Relaxed surfaces of Ba2MnTe3 (Pnma)

Miller indices refer to the conventional cell with roughly a = 9.8 Å, b = 4.8 Å, c = 19.1 Å. A slab's termination, or an adsorbate's site, needn't be the most stable one. Unless it was free, the lattice is the bulk crystal's, which may come from another functional.

A (101) slab (32 Ba, 16 Mn and 48 Te atoms), relaxed in r2SCAN:
96
Lattice="9.5328 0 0 0.002 21.4665 0 0 0 35.5234" pbc="T T F"
Ba 1.19 9.972 8.495
Ba 5.957 9.972 8.495
Te 3.574 12.195 9.321
Te 8.34 12.195 9.321
Te 3.574 7.797 9.552
Te 8.34 7.797 9.552
Te 3.575 16.413 10.741
Te 8.341 16.413 10.741
Mn 3.573 10.105 11.126
Mn 8.34 10.105 11.126
Ba 1.192 18.811 11.343
Ba 5.958 18.811 11.343
Ba 1.191 13.822 11.47
Ba 5.958 13.822 11.47
Ba 1.191 6.564 11.831
Ba 5.957 6.564 11.831
Te 1.192 3.347 12.533
Te 5.958 3.347 12.533
Te 1.19 10.212 12.464
Te 5.957 10.212 12.464
Te 3.576 20.994 12.536
Te 8.342 20.994 12.536
Mn 1.191 0.801 13.275
Mn 5.957 0.801 13.275
Mn 3.574 16.345 13.467
Mn 8.341 16.345 13.467
Te 3.575 13.701 14.102
Te 8.341 13.701 14.102
Te 3.574 6.896 14.382
Te 8.341 6.896 14.382
Te 1.192 17.454 14.44
Te 5.958 17.454 14.44
Ba 3.575 3.289 15.065
Ba 8.341 3.289 15.065
Ba 3.575 10.363 15.274
Ba 8.341 10.363 15.274
Mn 1.191 6.791 15.805
Mn 5.957 6.791 15.805
Te 1.191 0.729 16.031
Te 5.957 0.729 16.031
Ba 3.576 19.735 16.02
Ba 8.342 19.735 16.02
Ba 1.193 14.681 16.618
Ba 5.959 14.681 16.618
Te 1.192 4.664 17.428
Te 5.959 4.664 17.428
Te 1.192 9.017 17.357
Te 5.958 9.017 17.357
Te 3.576 16.802 18.095
Te 8.342 16.802 18.095
Te 3.577 12.449 18.167
Te 8.343 12.449 18.167
Ba 3.576 6.786 18.906
Ba 8.342 6.786 18.906
Ba 1.193 1.732 19.503
Ba 5.959 1.732 19.503
Te 3.578 20.737 19.492
Te 8.344 20.737 19.492
Mn 3.577 14.675 19.718
Mn 8.344 14.675 19.718
Ba 1.194 11.104 20.25
Ba 5.96 11.104 20.25
Ba 1.194 18.177 20.458
Ba 5.96 18.177 20.458
Te 3.577 4.012 21.084
Te 8.343 4.012 21.084
Te 1.194 14.57 21.141
Te 5.96 14.57 21.141
Te 1.194 7.765 21.421
Te 5.96 7.765 21.421
Mn 1.194 5.122 22.056
Mn 5.96 5.122 22.056
Mn 3.578 20.665 22.248
Mn 8.344 20.665 22.248
Te 1.193 0.473 22.987
Te 5.959 0.473 22.987
Te 3.577 18.12 22.991
Te 8.343 18.12 22.991
Te 3.578 11.255 23.06
Te 8.344 11.255 23.06
Ba 3.578 14.903 23.692
Ba 8.344 14.903 23.692
Ba 3.577 7.644 24.054
Ba 8.344 7.644 24.054
Ba 3.577 2.655 24.181
Ba 8.343 2.655 24.181
Mn 1.195 11.362 24.397
Mn 5.961 11.362 24.397
Te 1.194 5.053 24.783
Te 5.96 5.053 24.783
Te 1.195 13.67 25.971
Te 5.961 13.67 25.971
Te 1.195 9.272 26.202
Te 5.961 9.272 26.202
Ba 3.578 11.495 27.028
Ba 8.344 11.495 27.028

A (101) slab (32 Ba, 16 Mn and 48 Te atoms), relaxed in r2SCAN:
96
Lattice="9.5328 0 0 0.002 21.4665 0 0 0 33.1545" pbc="T T F"
Mn 3.575 11.763 8.54
Mn 8.341 11.763 8.54
Te 3.575 9.145 8.663
Te 8.341 9.145 8.663
Te 1.192 13.106 8.774
Te 5.958 13.106 8.774
Te 3.572 2.374 8.862
Te 8.339 2.374 8.862
Ba 3.572 5.904 9.919
Ba 8.339 5.904 9.919
Ba 3.575 20.358 9.852
Ba 8.341 20.358 9.852
Mn 1.189 2.37 10.213
Mn 5.956 2.37 10.213
Te 1.192 17.861 10.269
Te 5.958 17.861 10.269
Ba 3.575 15.35 10.469
Ba 8.342 15.35 10.469
Ba 1.192 10.128 11.063
Ba 5.958 10.128 11.063
Te 1.189 4.564 11.876
Te 5.956 4.564 11.876
Te 1.19 0.225 11.955
Te 5.956 0.225 11.955
Te 3.575 12.349 12.482
Te 8.341 12.349 12.482
Te 3.575 8.002 12.741
Te 8.341 8.002 12.741
Ba 3.573 2.321 13.41
Ba 8.34 2.321 13.41
Te 3.575 16.319 13.876
Te 8.342 16.319 13.876
Ba 1.192 18.795 13.948
Ba 5.958 18.795 13.948
Mn 3.575 10.266 14.224
Mn 8.341 10.266 14.224
Ba 1.192 13.728 14.719
Ba 5.958 13.728 14.719
Ba 1.191 6.672 14.82
Ba 5.958 6.672 14.82
Te 1.192 10.233 15.658
Te 5.958 10.233 15.658
Te 3.576 20.931 15.718
Te 8.343 20.931 15.718
Te 1.191 3.264 15.837
Te 5.957 3.264 15.837
Mn 1.191 0.633 16.548
Mn 5.957 0.633 16.548
Mn 3.575 16.36 16.607
Mn 8.342 16.36 16.607
Te 3.576 13.729 17.317
Te 8.342 13.729 17.317
Te 1.192 17.528 17.437
Te 5.959 17.528 17.437
Te 3.574 6.76 17.496
Te 8.341 6.76 17.496
Ba 3.575 10.321 18.334
Ba 8.342 10.321 18.334
Ba 3.574 3.265 18.436
Ba 8.341 3.265 18.436
Mn 1.192 6.727 18.931
Mn 5.958 6.727 18.931
Ba 3.576 19.665 19.207
Ba 8.343 19.665 19.207
Te 1.191 0.674 19.278
Te 5.958 0.674 19.278
Ba 1.193 14.672 19.745
Ba 5.96 14.672 19.745
Te 1.192 8.991 20.414
Te 5.958 8.991 20.414
Te 1.192 4.644 20.673
Te 5.958 4.644 20.673
Te 3.577 16.768 21.2
Te 8.343 16.768 21.2
Te 3.577 12.429 21.279
Te 8.344 12.429 21.279
Ba 3.575 6.865 22.091
Ba 8.341 6.865 22.091
Ba 1.191 1.643 22.686
Ba 5.958 1.643 22.686
Mn 3.577 14.623 22.942
Mn 8.344 14.623 22.942
Te 3.577 20.598 22.886
Te 8.343 20.598 22.886
Ba 1.194 11.089 23.235
Ba 5.96 11.089 23.235
Ba 1.193 18.101 23.303
Ba 5.96 18.101 23.303
Te 1.194 14.619 24.293
Te 5.961 14.619 24.293
Te 3.575 3.887 24.38
Te 8.341 3.887 24.38
Te 1.191 7.848 24.491
Te 5.958 7.848 24.491
Mn 1.191 5.23 24.614
Mn 5.958 5.23 24.614

A (001) slab (16 Ba, 8 Mn and 24 Te atoms), relaxed in r2SCAN with the first 22 atoms held:
48
Lattice="9.5328 0 0 0.002 9.7996 0 0 0 33.4214" pbc="T T F"
Ba 1.192 2.43 12.593
Ba 5.959 2.43 12.593
Ba 3.576 7.37 14.178
Ba 8.342 7.37 14.178
Te 3.575 1.191 14.756
Te 8.342 1.191 14.756
Te 1.193 4.898 15.312
Te 5.959 4.898 15.312
Mn 3.576 3.62 15.972
Mn 8.342 3.62 15.972
Ba 1.192 0.801 17.45
Ba 5.959 0.801 17.45
Te 3.577 7.996 17.678
Te 8.343 7.996 17.678
Te 3.576 3.096 18.644
Te 8.342 3.096 18.644
Ba 1.193 5.7 18.872
Ba 5.96 5.7 18.872
Mn 3.577 8.52 20.35
Mn 8.343 8.52 20.35
Te 1.194 9.798 21.01
Te 5.96 9.798 21.01
Te 1.193 6.649 8.11
Te 5.96 6.649 8.11
Ba 3.576 4.101 8.274
Ba 8.343 4.101 8.274
Te 1.192 1.771 8.976
Te 5.959 1.771 8.976
Ba 3.577 9.014 9.37
Ba 8.343 9.014 9.37
Mn 1.193 6.199 10.787
Mn 5.959 6.199 10.787
Te 3.576 4.942 11.579
Te 8.343 4.942 11.579
Te 1.193 8.616 12.017
Te 5.96 8.616 12.017
Te 3.577 6.07 21.518
Te 8.344 6.07 21.518
Ba 3.577 2.529 22.153
Ba 8.343 2.529 22.153
Ba 1.194 7.151 23.678
Ba 5.96 7.151 23.678
Te 1.195 3.66 24.355
Te 5.961 3.66 24.355
Mn 1.195 1.119 24.935
Mn 5.961 1.119 24.935
Te 3.579 9.573 24.922
Te 8.345 9.573 24.922

A (100) slab (32 Ba, 16 Mn and 48 Te atoms), relaxed in r2SCAN:
96
Lattice="9.5328 0 0 0 19.0991 0 0 0 38.6979" pbc="T T F"
Ba 1.189 15.397 8.324
Ba 5.956 15.397 8.324
Te 3.573 17.859 8.293
Te 8.339 17.859 8.293
Ba 1.19 0.648 10.017
Ba 5.956 0.648 10.017
Te 3.573 13.812 10.047
Te 8.339 13.812 10.047
Mn 3.572 16.455 10.746
Mn 8.338 16.455 10.746
Te 3.574 1.994 11.992
Te 8.34 1.994 11.992
Te 1.189 16.962 11.993
Te 5.956 16.962 11.993
Ba 1.19 13.29 12.769
Ba 5.957 13.29 12.769
Te 3.573 10.733 13.231
Te 8.34 10.733 13.231
Mn 1.19 2.834 13.266
Mn 5.957 2.834 13.266
Te 1.191 5.409 13.779
Te 5.958 5.409 13.779
Ba 3.574 18.359 14.521
Ba 8.34 18.359 14.521
Ba 1.19 8.673 14.655
Ba 5.957 8.673 14.655
Te 3.574 14.717 14.959
Te 8.34 14.717 14.959
Te 1.19 1.438 15.624
Te 5.957 1.438 15.624
Mn 3.574 12.041 15.62
Mn 8.34 12.041 15.62
Ba 3.574 4.223 16.017
Ba 8.341 4.223 16.017
Te 1.191 11.47 16.958
Te 5.957 11.47 16.958
Te 3.575 7.672 17.095
Te 8.341 7.672 17.095
Ba 1.192 14.99 17.632
Ba 5.958 14.99 17.632
Te 3.576 17.718 17.963
Te 8.342 17.718 17.963
Mn 1.191 6.956 18.309
Mn 5.958 6.956 18.309
Te 1.192 4.296 18.729
Te 5.958 4.296 18.729
Ba 1.193 0.82 19.212
Ba 5.959 0.82 19.212
Ba 3.575 10.37 19.486
Ba 8.341 10.37 19.486
Te 3.576 13.846 19.969
Te 8.342 13.846 19.969
Mn 3.576 16.505 20.388
Mn 8.342 16.505 20.388
Te 1.192 8.168 20.735
Te 5.958 8.168 20.735
Ba 3.576 5.44 21.066
Ba 8.342 5.44 21.066
Te 1.193 17.221 21.603
Te 5.959 17.221 21.603
Te 3.576 1.92 21.74
Te 8.343 1.92 21.74
Ba 1.193 13.773 22.681
Ba 5.959 13.773 22.681
Mn 1.193 2.492 23.078
Mn 5.96 2.492 23.078
Te 3.577 10.988 23.074
Te 8.343 10.988 23.074
Te 1.193 5.167 23.739
Te 5.96 5.167 23.739
Ba 3.577 18.223 24.042
Ba 8.343 18.223 24.042
Ba 1.194 8.809 24.177
Ba 5.96 8.809 24.177
Te 3.576 14.959 24.919
Te 8.342 14.959 24.919
Mn 3.577 12.384 25.432
Mn 8.344 12.384 25.432
Te 1.194 1.183 25.467
Te 5.96 1.183 25.467
Ba 3.577 3.74 25.929
Ba 8.343 3.74 25.929
Te 3.578 7.413 26.705
Te 8.344 7.413 26.705
Te 1.194 11.544 26.706
Te 5.96 11.544 26.706
Mn 1.195 6.906 27.952
Mn 5.962 6.906 27.952
Te 1.195 4.262 28.651
Te 5.961 4.262 28.651
Ba 3.577 10.198 28.681
Ba 8.344 10.198 28.681
Ba 3.578 5.848 30.374
Ba 8.344 5.848 30.374
Te 1.195 8.31 30.405
Te 5.961 8.31 30.405

A (111) slab (48 Ba, 24 Mn and 72 Te atoms), relaxed in r2SCAN:
144
Lattice="21.4665 0 0 8.9464 19.8719 0 0 0 29.3436" pbc="T T F"
Te 5.198 5.698 8.202
Te 9.671 15.634 8.202
Ba 19.449 6.184 8.358
Ba 23.922 16.12 8.358
Mn 14.813 0.079 9.004
Te 17.088 8.584 8.991
Mn 19.286 10.015 9.004
Te 21.561 18.52 8.991
Te 21.555 3.629 9.167
Te 26.028 13.565 9.167
Te 21.568 8.648 9.255
Te 26.042 18.584 9.255
Mn 5.451 3.56 9.641
Mn 9.924 13.496 9.641
Te 7.856 2.558 9.786
Te 12.329 12.494 9.786
Te 14.773 2.556 9.925
Te 19.246 12.492 9.925
Ba 24.026 6.145 10.187
Ba 28.499 16.081 10.187
Ba 11.08 1.566 10.349
Ba 15.553 11.502 10.349
Ba 18.215 1.791 10.53
Ba 7.947 5.981 10.477
Ba 22.688 11.727 10.53
Ba 12.42 15.917 10.477
Ba 14.694 5.964 10.807
Ba 19.168 15.9 10.807
Ba 1.779 0.967 10.855
Ba 6.252 10.903 10.855
Te 11.339 5.138 11.1
Te 15.812 15.074 11.1
Te 18.131 5.158 11.305
Te 22.605 15.094 11.305
Te 9.109 9.077 11.531
Te 13.582 19.013 11.531
Mn 20.749 4.371 11.664
Mn 25.222 14.307 11.664
Te 13.572 8.942 11.808
Te 18.045 18.878 11.808
Te 3.907 3.488 11.992
Te 8.38 13.424 11.992
Te 4.999 7.864 12.104
Te 9.472 17.8 12.104
Mn 11.275 7.582 12.311
Ba 19.204 8.355 12.316
Mn 15.748 17.518 12.311
Ba 23.677 18.291 12.316
Mn 14.685 2.373 12.729
Mn 19.158 12.309 12.729
Ba 6.823 1.486 12.897
Ba 11.297 11.422 12.897
Te 20.756 2.011 12.982
Te 25.229 11.947 12.982
Te 21.94 6.259 13.293
Te 26.413 16.195 13.293
Te 12.513 0.924 13.43
Te 16.986 10.86 13.43
Te 16.836 0.9 13.542
Mn 5.085 5.524 13.495
Te 21.31 10.836 13.542
Mn 9.558 15.46 13.495
Te 7.684 4.856 13.836
Te 12.157 14.792 13.836
Te 14.735 4.733 14.149
Te 19.208 14.669 14.149
Ba 11.138 3.974 14.403
Ba 24.107 8.861 14.398
Ba 15.611 13.91 14.403
Ba 28.58 18.797 14.398
Ba 7.735 8.248 14.64
Ba 12.208 18.184 14.64
Ba 18.205 3.974 14.704
Ba 22.678 13.91 14.704
Ba 1.832 3.36 14.946
Ba 14.801 8.248 14.94
Ba 6.305 13.296 14.946
Ba 19.275 18.184 14.94
Te 11.204 7.489 15.195
Te 15.677 17.425 15.195
Te 18.255 7.366 15.508
Te 22.728 17.302 15.508
Te 4.63 1.386 15.802
Mn 20.854 6.698 15.849
Te 9.103 11.322 15.802
Mn 25.328 16.634 15.849
Te 8.953 1.362 15.913
Te 13.427 11.298 15.913
Te 3.999 5.963 16.051
Te 8.472 15.899 16.051
Te 0.71 0.275 16.361
Ba 14.643 0.8 16.447
Te 5.183 10.211 16.361
Ba 19.116 10.736 16.447
Mn 11.254 9.848 16.615
Mn 15.727 19.784 16.615
Ba 6.735 3.867 17.027
Mn 14.664 4.64 17.032
Ba 11.208 13.803 17.027
Mn 19.137 14.576 17.032
Te 20.94 4.358 17.24
Te 25.413 14.294 17.24
Te 22.032 8.733 17.352
Te 26.506 18.669 17.352
Te 12.368 3.279 17.536
Te 16.841 13.215 17.536
Mn 5.191 7.85 17.68
Mn 9.664 17.786 17.68
Te 16.831 3.144 17.813
Te 21.304 13.08 17.813
Te 7.808 7.064 18.039
Te 12.281 17 18.039
Te 14.6 7.084 18.244
Te 19.074 17.02 18.244
Ba 19.687 1.319 18.489
Ba 11.245 6.257 18.536
Ba 24.16 11.255 18.489
Ba 15.718 16.193 18.536
Ba 3.251 0.494 18.814
Ba 7.724 10.43 18.814
Ba 17.992 6.24 18.866
Ba 22.465 16.176 18.866
Ba 10.386 0.72 18.994
Ba 14.859 10.656 18.994
Ba 23.38 6.077 19.157
Ba 27.853 16.013 19.157
Te 11.166 9.665 19.419
Te 15.639 19.601 19.419
Te 18.083 9.664 19.557
Te 22.557 19.6 19.557
Mn 20.488 8.662 19.702
Mn 24.961 18.598 19.702
Te 4.371 3.574 20.089
Te 8.844 13.51 20.089
Te 4.385 8.593 20.177
Te 8.858 18.529 20.177
Mn 6.653 2.207 20.34
Mn 11.126 12.143 20.34
Te 8.852 3.638 20.353
Te 13.325 13.574 20.353
Ba 6.49 6.038 20.986
Ba 10.963 15.974 20.986
Te 20.741 6.524 21.142
Te 25.214 16.46 21.142
